Relaxed structures from a DFT study of RuCp2 adsorbed on bare Al(111)

They can include metastable forms and reference structures, such as a clean host or a free molecule. Learned potentials proposed many of the starting structures, and made any amorphous part.

The free adsorbate (C10H10Ru), relaxed in r2SCAN+rVV10:
21
C10H10Ru
Ru 0 0 0
C -0.789 -0.024 -2.029
C 0.638 0.02 -2.082
C 1.066 1.227 -1.449
C -0.096 1.929 -1.005
C -1.243 1.156 -1.364
H -1.414 -0.808 -2.427
H 1.279 -0.725 -2.526
H 2.088 1.554 -1.332
H -0.107 2.879 -0.494
H -2.271 1.42 -1.171
C 0.792 -1.714 1.085
C -0.635 -1.738 1.148
C -1.067 -0.551 1.816
C 0.093 0.206 2.166
C 1.242 -0.512 1.714
H 1.42 -2.472 0.644
H -1.274 -2.518 0.764
H -2.09 -0.278 2.025
H 0.1 1.152 2.685
H 2.269 -0.204 1.832

A slab (Al64C10H10Ru), relaxed in r2SCAN+rVV10 with the first 32 atoms held:
85
Lattice="11.281 0 0 -5.6405 9.7697 0 0 0 28" pbc="T T F"
Al 0 1.628 5
Al 2.82 1.628 5
Al 5.641 1.628 5
Al 8.461 1.628 5
Al -1.41 4.071 5
Al 1.41 4.071 5
Al 4.23 4.071 5
Al 7.051 4.071 5
Al -2.82 6.513 5
Al 0 6.513 5
Al 2.82 6.513 5
Al 5.641 6.513 5
Al -4.23 8.956 5
Al -1.41 8.956 5
Al 1.41 8.956 5
Al 4.23 8.956 5
Al 1.41 0.814 7.303
Al 4.23 0.814 7.303
Al 7.051 0.814 7.303
Al 9.871 0.814 7.303
Al 0 3.257 7.303
Al 2.82 3.257 7.303
Al 5.641 3.257 7.303
Al 8.461 3.257 7.303
Al -1.41 5.699 7.303
Al 1.41 5.699 7.303
Al 4.23 5.699 7.303
Al 7.051 5.699 7.303
Al -2.82 8.141 7.303
Al 0 8.141 7.303
Al 2.82 8.141 7.303
Al 5.641 8.141 7.303
Al 2.802 0.014 9.623
Al 5.629 0.014 9.613
Al 8.453 0.006 9.624
Al 11.269 0.007 9.634
Al 1.4 2.447 9.629
Al 7.037 2.45 9.619
Al 9.862 2.444 9.617
Al 4.216 2.454 9.629
Al -0.006 4.888 9.602
Al 2.813 4.891 9.629
Al 5.623 4.895 9.628
Al 8.444 4.891 9.604
Al -1.424 7.338 9.596
Al 1.405 7.335 9.611
Al 4.22 7.336 9.633
Al 7.032 7.339 9.623
Al 8.445 1.639 11.945
Al -1.426 4.08 11.914
Al 1.397 4.081 11.949
Al 7.031 4.082 11.939
Al -2.837 6.525 11.921
Al -0.015 6.524 11.909
Al -1.428 8.973 11.918
Al 1.392 8.966 11.937
Al -0.016 1.639 11.967
Al 2.803 1.641 11.97
Al 5.623 1.642 11.951
Al 4.213 4.082 11.972
Al 2.805 6.523 11.961
Al 5.623 6.524 11.97
Al -4.246 8.967 11.969
Al 4.214 8.966 11.968
H 0.899 6.692 15.217
H 0.009 4.144 15.326
C -0.606 5.031 15.332
C -0.134 6.382 15.268
C -1.273 7.249 15.295
H -1.249 8.328 15.256
H 8.593 4.206 15.434
C -2.035 5.065 15.39
C -2.447 6.434 15.364
H -3.466 6.791 15.391
Ru -1.22 6.088 17.132
H 1.077 6.743 18.813
H 0.117 4.226 18.943
C -0.472 5.13 18.939
C 0.037 6.463 18.871
C -1.074 7.361 18.894
H -1.02 8.438 18.858
C -1.897 5.204 19.004
C -2.269 6.583 18.976
H -3.276 6.969 19.014
H 8.707 4.366 19.067

A slab (Al64C10H10Ru), relaxed in r2SCAN+rVV10 with the first 32 atoms held:
85
Lattice="11.281 0 0 -5.6405 9.7697 0 0 0 28" pbc="T T F"
Al 0 1.628 5
Al 2.82 1.628 5
Al 5.641 1.628 5
Al 8.461 1.628 5
Al -1.41 4.071 5
Al 1.41 4.071 5
Al 4.23 4.071 5
Al 7.051 4.071 5
Al -2.82 6.513 5
Al 0 6.513 5
Al 2.82 6.513 5
Al 5.641 6.513 5
Al -4.23 8.956 5
Al -1.41 8.956 5
Al 1.41 8.956 5
Al 4.23 8.956 5
Al 1.41 0.814 7.303
Al 4.23 0.814 7.303
Al 7.051 0.814 7.303
Al 9.871 0.814 7.303
Al 0 3.257 7.303
Al 2.82 3.257 7.303
Al 5.641 3.257 7.303
Al 8.461 3.257 7.303
Al -1.41 5.699 7.303
Al 1.41 5.699 7.303
Al 4.23 5.699 7.303
Al 7.051 5.699 7.303
Al -2.82 8.141 7.303
Al 0 8.141 7.303
Al 2.82 8.141 7.303
Al 5.641 8.141 7.303
Al 2.801 0.011 9.623
Al 5.626 0.011 9.599
Al 8.456 0.008 9.613
Al 11.27 0.008 9.632
Al 1.398 2.448 9.633
Al 9.863 2.447 9.623
Al 4.213 2.454 9.627
Al 7.038 2.455 9.616
Al -0.009 4.886 9.614
Al 2.811 4.887 9.628
Al 5.626 4.894 9.63
Al 8.445 4.891 9.618
Al -1.427 7.334 9.601
Al 1.404 7.331 9.6
Al 4.225 7.333 9.627
Al 7.033 7.336 9.628
Al 5.622 1.643 11.929
Al 8.443 1.638 11.939
Al -1.427 4.081 11.94
Al -2.842 6.523 11.935
Al -0.016 6.523 11.911
Al 2.809 6.521 11.941
Al -1.429 8.967 11.92
Al 1.394 8.965 11.91
Al -0.017 1.638 11.967
Al 2.803 1.639 11.971
Al 1.394 4.081 11.963
Al 4.213 4.081 11.972
Al 7.032 4.082 11.953
Al 5.623 6.523 11.972
Al -4.248 8.966 11.969
Al 4.214 8.964 11.961
H 5.348 0.653 15.312
H -0.899 6.096 15.321
H 1.759 6.565 15.292
C -0.426 7.066 15.32
C 0.983 7.315 15.307
C -1.098 8.33 15.327
H -2.167 8.479 15.333
C 1.182 8.732 15.301
H 2.136 9.239 15.289
C -0.104 9.359 15.318
Ru 0.127 8.161 17.12
H 5.387 0.65 18.934
H -0.855 6.099 18.942
H 1.8 6.57 18.911
C -0.383 7.069 18.935
C 1.023 7.318 18.918
C -1.055 8.329 18.942
C 1.22 8.733 18.915
H 2.172 9.241 18.906
C -0.064 9.358 18.93
H -2.123 8.477 18.956

A slab (Al64C10H10Ru), relaxed in r2SCAN+rVV10 with the first 32 atoms held:
85
Lattice="11.281 0 0 -5.6405 9.7697 0 0 0 28" pbc="T T F"
Al 0 1.628 5
Al 2.82 1.628 5
Al 5.641 1.628 5
Al 8.461 1.628 5
Al -1.41 4.071 5
Al 1.41 4.071 5
Al 4.23 4.071 5
Al 7.051 4.071 5
Al -2.82 6.513 5
Al 0 6.513 5
Al 2.82 6.513 5
Al 5.641 6.513 5
Al -4.23 8.956 5
Al -1.41 8.956 5
Al 1.41 8.956 5
Al 4.23 8.956 5
Al 1.41 0.814 7.303
Al 4.23 0.814 7.303
Al 7.051 0.814 7.303
Al 9.871 0.814 7.303
Al 0 3.257 7.303
Al 2.82 3.257 7.303
Al 5.641 3.257 7.303
Al 8.461 3.257 7.303
Al -1.41 5.699 7.303
Al 1.41 5.699 7.303
Al 4.23 5.699 7.303
Al 7.051 5.699 7.303
Al -2.82 8.141 7.303
Al 0 8.141 7.303
Al 2.82 8.141 7.303
Al 5.641 8.141 7.303
Al 2.806 0.008 9.624
Al 5.628 0.008 9.624
Al 8.447 0.006 9.627
Al 11.268 0.005 9.622
Al 1.4 2.446 9.612
Al 4.218 2.449 9.625
Al 7.037 2.446 9.623
Al 9.855 2.447 9.619
Al -0.014 4.894 9.613
Al 2.813 4.894 9.614
Al 5.625 4.893 9.622
Al 8.447 4.891 9.613
Al -1.421 7.337 9.617
Al 1.397 7.337 9.625
Al 4.218 7.336 9.624
Al 7.034 7.337 9.62
Al -0.019 1.635 11.935
Al -1.425 4.079 11.942
Al 1.397 4.081 11.916
Al 7.03 4.078 11.938
Al -2.84 6.525 11.927
Al 2.804 6.524 11.944
Al -1.428 8.967 11.948
Al 2.801 1.638 11.958
Al 5.621 1.637 11.956
Al 8.442 1.638 11.96
Al 4.213 4.08 11.957
Al -0.018 6.521 11.958
Al 5.623 6.522 11.959
Al -4.249 8.965 11.958
Al 1.391 8.964 11.961
Al 4.212 8.964 11.955
H 0.473 3.254 14.721
H -2.789 5.024 14.72
H 1.746 5.623 15.006
H -1.501 7.383 15.008
C 0.711 3.743 15.655
C -2.509 5.486 15.655
C 1.383 4.995 15.806
C -1.827 6.734 15.808
Ru -0.611 5.145 16.682
C 0.413 3.24 16.958
C -2.767 4.96 16.957
H -0.087 2.308 17.177
H 8.008 4.032 17.175
C 1.5 5.265 17.204
C -1.665 6.978 17.206
H 1.965 6.134 17.644
H -1.192 7.841 17.647
C 0.901 4.181 17.915
C -2.245 5.882 17.916
H 0.833 4.088 18.988
H -2.285 5.772 18.989

A slab (Al64C10H10Ru), relaxed in rev-vdW-DF2 with the first 32 atoms held:
85
Lattice="11.4311 0 0 -5.7155 9.8996 0 0 0 28.3724" pbc="T T F"
Al 0 1.65 5.066
Al 2.857 1.65 5.066
Al 5.716 1.65 5.066
Al 8.573 1.65 5.066
Al -1.429 4.125 5.066
Al 1.429 4.125 5.066
Al 4.286 4.125 5.066
Al 7.145 4.125 5.066
Al -2.857 6.6 5.066
Al 0 6.6 5.066
Al 2.857 6.6 5.066
Al 5.716 6.6 5.066
Al -4.286 9.075 5.066
Al -1.429 9.075 5.066
Al 1.429 9.075 5.066
Al 4.286 9.075 5.066
Al 1.429 0.825 7.4
Al 4.286 0.825 7.4
Al 7.145 0.825 7.4
Al 10.002 0.825 7.4
Al 0 3.3 7.4
Al 2.858 3.3 7.4
Al 5.716 3.3 7.4
Al 8.573 3.3 7.4
Al -1.429 5.775 7.4
Al 1.429 5.775 7.4
Al 4.286 5.775 7.4
Al 7.145 5.775 7.4
Al -2.857 8.249 7.4
Al 0 8.249 7.4
Al 2.858 8.249 7.4
Al 5.716 8.249 7.4
Al 5.722 0.001 9.721
Al 7.154 2.477 9.745
Al -2.853 4.943 9.748
Al 0.014 4.936 9.742
Al -1.427 7.419 9.724
Al 1.448 7.414 9.721
Al 2.878 9.895 9.74
Al 2.857 0 9.755
Al -1.414 2.467 9.755
Al 1.439 2.467 9.769
Al 4.29 2.476 9.759
Al 2.874 4.936 9.76
Al 5.723 4.947 9.762
Al -4.284 7.422 9.761
Al 4.307 7.418 9.76
Al -5.703 9.894 9.769
Al 0.022 1.638 12.148
Al 2.88 1.639 12.149
Al 5.735 1.644 12.095
Al 8.594 1.64 12.106
Al -1.408 4.115 12.111
Al 1.452 4.115 12.14
Al 7.164 4.115 12.126
Al -2.841 6.588 12.101
Al 0.022 6.589 12.067
Al 2.885 6.584 12.107
Al -1.408 9.064 12.077
Al 1.451 9.063 12.064
Al 4.308 9.06 12.139
Al 4.309 4.113 12.152
Al 5.737 6.587 12.153
Al -4.265 9.062 12.152
H 7.471 0.067 15.398
H 4.77 0.35 15.441
H -0.03 5.951 15.42
C 0.083 7.033 15.424
H 2.321 7.311 15.382
C 1.327 7.752 15.41
C -0.985 7.994 15.447
C 1.028 9.158 15.414
C -0.401 9.307 15.44
H -2.049 7.768 15.453
Ru 0.24 8.245 17.237
H 7.53 0.052 19.037
C 0.139 7.027 19.049
H 2.374 7.298 19.021
C 1.382 7.742 19.032
C 1.086 9.145 19.04
H 4.834 0.339 19.08
H 0.024 5.946 19.053
H -1.988 7.763 19.088
C -0.925 7.987 19.067
C -0.339 9.296 19.062

A slab (Al64C10H10Ru), relaxed in vdW-DF2 with the first 32 atoms held:
85
Lattice="11.5698 0 0 -5.7849 10.0198 0 0 0 28.7168" pbc="T T F"
Al 0 1.67 5.128
Al 2.892 1.67 5.128
Al 5.785 1.67 5.128
Al 8.678 1.67 5.128
Al -1.446 4.175 5.128
Al 1.446 4.175 5.128
Al 4.338 4.175 5.128
Al 7.231 4.175 5.128
Al -2.892 6.68 5.128
Al 0 6.68 5.128
Al 2.892 6.68 5.128
Al 5.785 6.68 5.128
Al -4.338 9.185 5.128
Al -1.446 9.185 5.128
Al 1.446 9.185 5.128
Al 4.338 9.185 5.128
Al 1.446 0.835 7.49
Al 4.338 0.835 7.49
Al 7.231 0.835 7.49
Al 10.124 0.835 7.49
Al 0 3.34 7.49
Al 2.892 3.34 7.49
Al 5.785 3.34 7.49
Al 8.678 3.34 7.49
Al -1.446 5.845 7.49
Al 1.446 5.845 7.49
Al 4.338 5.845 7.49
Al 7.231 5.845 7.49
Al -2.892 8.349 7.49
Al 0 8.349 7.49
Al 2.892 8.349 7.49
Al 5.785 8.349 7.49
Al -1.433 7.499 9.836
Al 1.482 7.494 9.836
Al 0.02 10.016 9.835
Al -1.418 2.489 9.877
Al 1.471 2.489 9.893
Al 4.356 2.498 9.882
Al 7.253 2.498 9.866
Al -2.876 4.994 9.866
Al 0.028 4.984 9.859
Al 2.924 4.988 9.884
Al 5.806 4.998 9.884
Al -4.324 7.503 9.882
Al 4.373 7.498 9.884
Al -5.759 10.006 9.893
Al -2.881 10.013 9.873
Al 2.929 10.008 9.859
Al 0.039 6.657 12.205
Al -1.406 9.162 12.216
Al 1.485 9.162 12.204
Al 0.039 1.647 12.315
Al 2.935 1.646 12.316
Al 8.713 1.647 12.269
Al 5.824 1.65 12.257
Al -1.409 4.155 12.268
Al 1.487 4.154 12.307
Al 4.38 4.152 12.32
Al 7.269 4.153 12.285
Al -2.856 6.656 12.257
Al 2.935 6.655 12.277
Al 5.825 6.655 12.321
Al -4.297 9.159 12.317
Al 4.377 9.159 12.307
H 2.15 7.208 15.847
H 1.714 9.879 15.843
H 4.824 0.27 15.86
H -0.256 5.968 15.87
C -0.092 7.035 15.879
C 1.186 7.693 15.87
H -2.178 7.873 15.877
C -1.113 8.047 15.885
C 0.955 9.112 15.865
C -0.466 9.331 15.876
Ru 0.109 8.25 17.765
C 1.215 7.709 19.649
C 0.981 9.126 19.647
H 4.85 0.278 19.671
H -0.221 5.982 19.678
C -0.06 7.048 19.661
H 2.179 7.226 19.656
H -2.145 7.88 19.686
C -1.082 8.056 19.665
C -0.439 9.34 19.657
H 1.737 9.894 19.654

The free adsorbate (C10H10Ru), relaxed in rev-vdW-DF2:
21
C10H10Ru
Ru 0 0.001 0
C -0.796 -0.023 -2.033
C 0.636 0.016 -2.088
C 1.072 1.226 -1.455
C -0.091 1.936 -1.008
C -1.246 1.164 -1.365
H -1.43 -0.808 -2.435
H 1.278 -0.735 -2.54
H 2.102 1.554 -1.342
H -0.097 2.895 -0.497
H -2.28 1.435 -1.173
C 0.799 -1.716 1.087
C -0.633 -1.745 1.148
C -1.073 -0.557 1.819
C 0.088 0.207 2.173
C 1.245 -0.509 1.72
H 1.436 -2.479 0.648
H -1.273 -2.535 0.763
H -2.104 -0.288 2.032
H 0.091 1.157 2.7
H 2.278 -0.197 1.845

The free adsorbate (C10H10Ru), relaxed in vdW-DF2:
21
C10H10Ru
Ru -0.006 0.003 0.002
C -0.798 0.013 -2.106
C 0.637 0.051 -2.151
C 1.069 1.265 -1.517
C -0.099 1.977 -1.08
C -1.252 1.203 -1.444
H -1.424 -0.765 -2.511
H 1.277 -0.694 -2.596
H 2.09 1.591 -1.401
H -0.11 2.933 -0.582
H -2.28 1.478 -1.268
C 0.801 -1.754 1.149
C -0.633 -1.784 1.22
C -1.068 -0.595 1.898
C 0.096 0.169 2.246
C 1.251 -0.547 1.783
H 1.429 -2.511 0.709
H -1.27 -2.569 0.845
H -2.089 -0.332 2.123
H 0.101 1.107 2.778
H 2.278 -0.239 1.903
